Relaxed structures: amorphous Hf71Al24Y5 oxide

A learned potential made each cell by melting and quenching, and DFT then relaxed it at 0 K.

A cell of the glass, with its volume free (Al8Hf25O65Y2), relaxed in r2SCAN+rVV10:
100
Lattice="10.4535 0 0 0 10.4535 0 0 0 10.4535" pbc="T T T"
O 2.68 2.034 0.093
Hf 3.463 3.98 0.06
Al 5.32 6.44 0.228
Al 8.547 7.211 0.187
O 10.275 8.002 0.338
O 9.897 0.569 0.486
O 9.561 5.658 0.467
Hf 3.862 9.006 0.503
O 1.697 4.829 0.639
O 7.722 8.729 0.618
O 7.008 6.018 0.65
O 2.505 7.475 0.71
O 2.002 10.046 0.675
Hf 5.57 1.705 0.769
O 4.289 5.464 1.344
O 9.285 3.097 1.424
O 6.704 3.284 1.423
O 4.389 0.229 1.534
O 7.128 0.62 1.575
O 5.129 7.841 1.693
Al 10.165 1.588 1.891
O 4.102 2.841 1.874
Hf 0.889 8.696 1.947
Hf 2.546 1.243 1.997
Hf 0.207 4.566 2.1
O 1.131 2.702 2.157
Al 7.057 5.838 2.464
O 1.006 6.539 2.507
Hf 6.764 9.118 2.478
Hf 3.216 6.595 2.656
O 0.77 0.255 2.755
O 8.593 5.036 2.848
O 2.749 8.652 2.93
O 7.587 7.397 2.983
Hf 7.85 3.099 3.173
O 9.188 1.623 3.406
O 10.083 8.589 3.497
O 6.028 4.907 3.631
Hf 4.479 3.348 3.826
O 3.158 1.597 3.882
O 3.07 4.881 3.852
O 5.389 9.634 3.909
O 6.182 2.171 4.068
O 0.269 4.513 4.137
O 7.84 9.952 4.075
Y 9.608 6.627 4.398
O 4.384 7.119 4.354
Hf 9.868 10.395 4.431
Hf 3.639 9.005 4.773
O 8.425 3.653 5.087
Hf 6.427 0.447 5.197
O 1.482 6.828 5.303
O 1.761 9.845 5.289
Al 10.277 3.325 5.401
Al 2.286 5.248 5.448
Hf 5.819 6.135 5.519
O 7.645 6.937 5.539
O 0.405 1.542 5.554
O 3.845 3.019 5.716
Hf 2.518 1.397 5.791
O 4.304 0.234 5.863
O 8.213 1.19 6.117
O 1.455 3.857 6.239
O 9.629 9.338 6.168
O 6.03 4.378 6.456
O 3.74 5.514 6.581
Hf 1.111 8.3 6.74
O 3.273 8.35 6.667
O 9.812 6.923 6.769
Hf 7.63 3.117 6.917
O 6.444 9.701 6.886
O 9.719 3.214 7.108
O 5.879 1.977 7.176
O 5.816 7.244 7.195
Hf 7.919 8.26 7.163
Hf 9.687 0.9 7.547
Hf 4.42 3.598 7.6
O 3.24 1.533 7.763
Hf 5.013 0.299 7.938
O 0.883 10.017 7.943
Al 0.94 3.664 7.982
Al 9.208 5.798 7.979
Hf 3.966 7.02 8.018
O 7.906 4.664 8.215
O 1.855 7.251 8.441
O 8.64 9.78 8.446
O 0.676 2.017 8.604
O 2.623 3.971 8.621
O 0.197 5.115 8.687
O 8.381 7.141 8.847
O 8.29 1.937 8.936
O 3.586 9.851 9.098
Hf 1.949 0.627 9.294
O 4.604 5.376 9.269
O 5.054 2.893 9.589
O 6.055 0.378 9.678
O 4.92 7.824 9.653
Hf 0.977 6.453 10.109
Hf 8.115 0.112 10.203
Y 8.089 3.922 10.26

A cell of the glass, with its volume free (Al9Hf25O65Y), relaxed in r2SCAN+rVV10:
100
Lattice="10.6046 0 0 0 10.6046 0 0 0 10.6046" pbc="T T T"
Y 7.698 1.137 0.08
O 4.491 4.89 0.311
Al 2.8 2.085 0.507
O 9.393 5.124 0.463
O 9.826 0.299 0.594
O 8.479 7.511 0.619
O 0.392 8.504 0.565
O 1.054 6.044 0.711
O 6.891 5.383 0.776
O 2.2 3.707 1.047
O 10.383 2.763 1.13
O 4.424 1.874 1.281
Hf 5.75 3.718 1.5
O 5.018 7.995 1.452
O 7.394 9.883 1.48
Hf 2.911 8.249 1.596
Hf 9.316 9.09 1.628
Hf 0.43 4.506 1.836
O 7.489 2.586 1.861
O 1.651 1.116 2.056
Al 10.449 1.303 2.156
Hf 8.159 6.197 2.233
O 2.972 6.467 2.436
O 3.911 9.944 2.579
Hf 5.938 9.233 2.801
Al 4.714 1.483 2.986
O 9.696 7.546 2.96
O 9.363 4.802 3.094
O 1.543 8.802 3.14
O 9.689 10.506 3.111
O 6.838 4.707 3.189
O 6.873 7.381 3.194
O 4.866 3.242 3.295
Al 8.199 3.434 3.316
O 6.177 0.628 3.387
O 9.641 2.305 3.583
O 1.349 4.455 3.712
Hf 2.249 10.603 3.653
Al 2.689 5.646 3.911
Hf 8.114 0.658 4.23
O 3.796 1.192 4.445
O 7.505 9.41 4.437
O 4.957 8.458 4.75
O 1.073 1.207 4.818
O 7.314 2.695 4.769
Hf 0.022 7.714 4.775
Hf 5.601 4.201 4.945
O 4.119 5.423 4.864
O 2.081 7.019 5.028
Hf 0.441 3.108 5.177
O 8.751 7.111 5.345
Hf 6.795 7.663 5.27
Al 3.405 8.211 5.509
O 2.605 9.759 5.565
O 6.768 5.664 5.852
O 9.285 3.699 5.971
O 10.423 9.266 6.006
O 8.858 0.871 6.114
O 1.926 4.183 6.22
O 0.098 6.165 6.244
Hf 4.557 0.945 6.3
Al 7.827 2.348 6.535
O 4.715 3.11 6.634
Hf 8.738 5.484 6.614
Hf 1.107 0.269 6.703
O 6.448 1.146 6.673
O 0.594 2.263 7.037
Hf 2.007 6.054 7.029
O 3.475 7.502 7.129
O 7.204 8.61 7.053
O 2.855 1.218 7.282
Hf 8.957 9.729 7.533
O 7.32 3.664 7.663
O 4.66 9.994 7.689
Hf 2.279 3.027 7.894
O 1.784 9.507 8.143
O 3.357 4.924 8.246
Al 6.24 9.474 8.244
O 10.319 0.365 8.303
Hf 5.229 3.831 8.56
O 8.993 5.808 8.565
O 1.286 6.549 8.812
Hf 3.479 8.689 8.835
O 6.187 5.547 8.938
O 9.823 8.556 8.894
O 7.528 10.449 8.9
O 1.013 3.915 9.252
O 5.526 8.343 9.353
O 3.639 2.775 9.484
O 8.977 2.659 9.56
Hf 7.973 4.428 9.698
Hf 0.749 10.035 9.838
O 1.461 1.434 9.984
Al 0.068 2.578 9.971
Hf 10.196 6.85 10.012
O 6.368 3.029 10.114
Hf 2.538 5.165 10.216
O 3.441 7.088 10.232
Hf 5.478 6.705 10.534
O 2.71 9.57 10.533

A cell of the glass, with its volume free (Al8Hf25O65Y2), relaxed in r2SCAN+rVV10:
100
Lattice="10.6768 0 0 0 10.6768 0 0 0 10.6768" pbc="T T T"
Hf 0.663 1.779 -0.001
O 2.418 5.156 0.123
Hf 4.926 8.311 0.143
Hf 8.384 9.649 0.057
O 8.407 0.921 0.485
Al 4.128 5.006 0.583
O 10.664 9.102 0.75
O 6.53 9.57 0.888
Hf 7.398 6.196 0.991
O 0.395 6.41 1.023
O 8.703 7.685 1.031
Al 10.658 4.641 1.248
Al 2.281 6.681 1.221
O 4.114 6.67 1.17
O 6.446 2.495 1.518
Hf 2.028 9.971 1.539
O 0.267 0.675 1.588
O 4.058 9.42 1.742
O 8.969 4.918 1.764
Al 10.294 7.812 1.94
Al 7.743 1.43 1.971
O 4.088 3.917 1.954
O 0.957 3.362 2.125
O 6.244 7.43 2.299
O 1.574 8.139 2.453
O 6.509 4.944 2.626
Al 5.526 3.273 2.84
O 2.227 5.778 2.84
Hf 5.843 9.457 2.859
O 8.957 2.273 3.019
O 2.168 0.524 3.147
O 7.243 0.265 3.209
Hf 0.235 1.394 3.402
Hf 2.598 3.843 3.381
O 9.708 7.71 3.519
Hf 8.329 4.245 3.556
Al 2.151 7.267 3.848
O 4.227 2.436 3.927
Hf 5.905 6.417 4.121
O 10.182 4.828 4.184
O 6.802 3.016 4.273
O 4.738 10.372 4.318
O 9.837 0.115 4.386
O 3.824 7.32 4.428
O 6.24 8.366 4.563
O 1.511 2.406 4.651
O 7.788 5.89 4.722
O 4.687 4.821 4.804
Hf 8.123 1.108 4.912
Hf 3.213 0.876 4.987
O 2.118 4.729 5.191
Hf 9.691 6.719 5.153
O 2.48 9.599 5.153
O 1.14 7.185 5.289
O 9.505 2.477 5.627
Hf 0.381 3.854 5.78
Hf 4.601 8.844 5.789
Hf 5.332 3.168 5.963
O 6.427 1.447 6.127
Hf 3.377 6.01 6.176
O 9.755 8.36 6.397
Hf 1.096 9.074 6.449
O 3.653 2.287 6.518
O 5.29 6.623 6.502
O 9.876 5.275 6.648
O 8.432 0.153 6.822
O 0.902 0.381 6.892
O 4.225 10.561 6.879
O 3.053 7.936 6.976
O 6.263 8.984 7.027
Hf 9.899 1.409 7.572
O 6.029 4.133 7.557
Hf 8.162 8.552 7.627
Hf 6.174 0.222 7.692
O 0.382 3.298 7.747
O 2.992 5.03 7.806
O 7.862 6.566 7.821
O 8.515 2.821 8.401
O 1.367 8.764 8.441
Hf 9.232 4.727 8.514
Hf 5.955 5.973 8.486
Y 3.252 0.919 8.669
Al 3.098 8.241 8.776
O 5.369 1.497 8.991
O 0.207 5.947 9.001
O 7.4 9.987 9.036
Hf 1.671 4.42 9.092
O 4.331 7.028 9.138
O 9.369 8.575 9.204
O 10.337 0.792 9.36
O 4.166 9.563 9.351
O 2.251 2.628 9.635
Y 6.755 2.917 9.9
Hf 0.357 7.774 9.866
O 7.867 4.993 9.96
O 5.384 4.651 10.153
O 6.567 7.251 10.159
O 10.547 3.766 10.364
O 2.188 0.362 10.578
O 2.326 7.994 10.581

A cell of the glass, with its volume free (Al8Hf24O63Y2), relaxed in r2SCAN+rVV10:
97
Lattice="10.4985 0 0 0 10.4985 0 0 0 10.4985" pbc="T T T"
O 1.087 0.993 0.048
Hf 8.892 4.463 0.104
O 0.237 3.478 0.278
O 6.182 10.402 0.279
O 6.027 7.578 0.385
O 3.409 8.283 0.497
O 0.589 9.141 0.814
Al 10.225 0.221 0.867
O 5.805 2.366 0.907
O 8.56 7.978 0.874
O 3.538 0.49 1.154
O 8.44 2.648 1.2
O 10.136 5.685 1.202
O 7.22 5.11 1.283
Hf 1.515 4.591 1.431
Al 7.294 6.87 1.384
O 3.334 3.086 1.483
Hf 5.356 4.072 1.928
O 4.191 5.754 1.94
Hf 10.444 7.549 1.864
Y 5.061 9.268 1.893
O 1.604 6.396 2.443
O 9.901 0.778 2.49
Al 3.533 1.625 2.692
O 0.751 3.452 2.863
Hf 9.281 2.818 3.047
O 6.967 7.216 3.065
O 6.847 10.002 3.266
O 4.482 0.224 3.501
O 4.973 2.53 3.518
O 1.548 9.404 3.467
O 9.591 7.697 3.613
O 4.002 8.196 3.594
O 8.893 4.795 3.742
O 6.034 4.708 3.764
Hf 3.135 6.427 3.844
O 2.21 1.434 3.851
Al 6.105 1.018 3.956
O 7.617 2.154 4.024
Al 7.4 5.728 3.987
O 3.054 4.278 4.118
Hf 0.237 0.172 4.231
Al 1.615 3.084 4.466
Hf 7.692 8.677 4.513
Hf 3.142 9.729 4.67
O 10.361 2.123 4.774
Hf 10.154 6.108 5.023
O 1.602 7.011 5.007
O 9.081 9.984 5.237
Hf 4.733 4.052 5.254
O 0.752 4.474 5.251
O 4.548 6.063 5.418
O 7.894 6.693 5.379
O 6.298 0.957 5.78
Al 7.455 2.274 5.794
O 6.27 8.783 5.955
O 1.327 10.178 6
O 3.873 0.492 6.272
O 1.961 2.587 6.289
O 6.498 3.631 6.302
O 3.43 8.427 6.326
O 10.043 7.625 6.469
Hf 10.395 3.263 6.707
O 9.307 4.997 6.651
O 8.769 2.046 6.839
Hf 1.495 7.981 6.907
Hf 5.098 7.399 6.958
O 4.194 4.092 7.262
Hf 2.272 0.92 7.385
Hf 5.503 0.132 7.538
Hf 8.485 6.618 7.535
Y 9.327 10.423 7.475
O 6.504 6.037 7.706
O 1.505 6.245 7.66
O 0.364 1.449 8.091
Hf 6.026 4.111 8.304
O 8.518 8.505 8.313
O 7.349 0.31 8.424
O 0.648 3.947 8.415
Hf 2.558 4.782 8.35
O 3.966 6.535 8.474
O 5.637 8.815 8.453
O 1.484 9.368 8.464
O 5.536 2.008 8.74
O 3.617 0.309 8.963
O 2.649 2.701 9.116
O 7.72 3.366 9.241
O 8.697 5.918 9.336
Al 0.889 2.467 9.499
Hf 7.342 9.014 9.831
O 5.047 4.535 10.08
Hf 7.311 1.583 10.234
O 8.822 0.134 10.342
Hf 4.126 1.932 10.27
O 2.449 5.386 10.281
Hf 2.287 9.758 10.284
Hf 4.212 6.501 10.457

A cell of the glass, with its volume free (Al9Hf25O65Y), relaxed in r2SCAN+rVV10:
100
Lattice="10.5534 0 0 0 10.5534 0 0 0 10.5534" pbc="T T T"
O 1.363 4.234 0.087
O 9.591 2.414 0.34
O 5.43 0.374 0.393
O 0.572 7.372 0.491
Hf 3.783 9.578 0.482
O 3.737 3.011 0.698
O 8.336 7.454 0.673
O 1.676 9.689 0.69
O 6.432 3.091 0.801
O 4.249 5.58 0.77
Hf 7.094 9.279 0.843
Hf 0.506 0.904 0.949
Al 5.831 4.789 0.91
O 5.371 8.441 1.326
O 7.646 0.466 1.842
Hf 2.446 4.194 1.79
O 3.448 0.488 1.94
Hf 8.217 2.783 1.923
Hf 4.962 1.895 2.047
O 1.41 2.306 2.097
O 3.094 8.498 2.23
O 10.327 9.827 2.175
O 6.373 5.843 2.252
Hf 1.057 8.255 2.258
O 8.945 4.527 2.61
Hf 8.217 6.668 2.574
Hf 4.6 7.076 2.635
O 9.636 1.654 2.816
O 7.748 8.611 2.818
O 2.914 5.948 2.857
O 3.921 3.438 3.075
O 10.286 6.815 3.052
O 6.712 2.59 3.258
Hf 8.73 10.329 3.384
O 1.336 4.237 3.744
Hf 3.39 10.128 3.747
O 4.917 0.935 3.898
Hf 0.625 2.226 4.04
O 4.684 8.596 4.084
O 1.556 9.004 4.145
Hf 10.104 5.216 4.39
O 2.017 0.948 4.549
Hf 3.423 4.772 4.541
O 5.016 6.213 4.569
O 8.198 6.17 4.659
O 7.374 0.137 4.802
O 9.968 0.722 5.051
Hf 6.25 1.935 5.138
O 10.071 3.391 5.365
O 5.142 3.957 5.407
O 2.615 6.465 5.486
O 9.582 8.967 5.562
O 7.515 3.701 5.822
Hf 0.933 10.003 5.772
Hf 6.618 5.545 5.885
Hf 4.114 7.76 5.855
O 3.281 9.636 6.02
O 0.141 6.059 6.102
Al 8.491 10.457 6.206
O 2.604 4.025 6.289
O 4.697 1.767 6.432
O 5.968 7.623 6.587
O 7.425 1.347 6.841
Hf 8.866 2.758 6.993
Hf 9.643 7.513 7.069
O 1.665 0.902 7.183
Hf 4.311 3.604 7.276
Hf 1.916 5.772 7.31
O 0.876 8.71 7.36
O 8.037 9.18 7.442
O 8.13 6.044 7.495
Hf 3.64 0.395 7.551
O 9.604 0.665 7.561
O 5.508 5.185 7.651
O 3.408 7.081 7.761
Al 6.372 8.76 7.891
O 5.508 10.276 7.957
O 10.479 3.05 8.318
Al 0.564 1.299 8.487
O 7.682 3.31 8.571
O 0.605 6.507 8.623
O 3.102 4.591 8.732
O 4.097 2.178 8.782
Al 9.101 9.922 8.819
Al 7.684 5.039 8.912
O 9.555 8.209 9.059
O 2.99 9.919 9.129
Y 6.392 1.439 9.209
Hf 4.585 6.483 9.408
O 5.905 8.023 9.394
Hf 1.405 8.512 9.43
O 0.043 10.469 9.618
Al 2.796 3.092 9.781
O 7.764 10.372 9.801
O 1.591 1.793 9.88
Al 10.345 3.747 9.967
O 9.201 5.138 9.95
O 6.399 5.465 9.984
Al 9.703 6.84 10.187
O 3.15 7.698 10.219
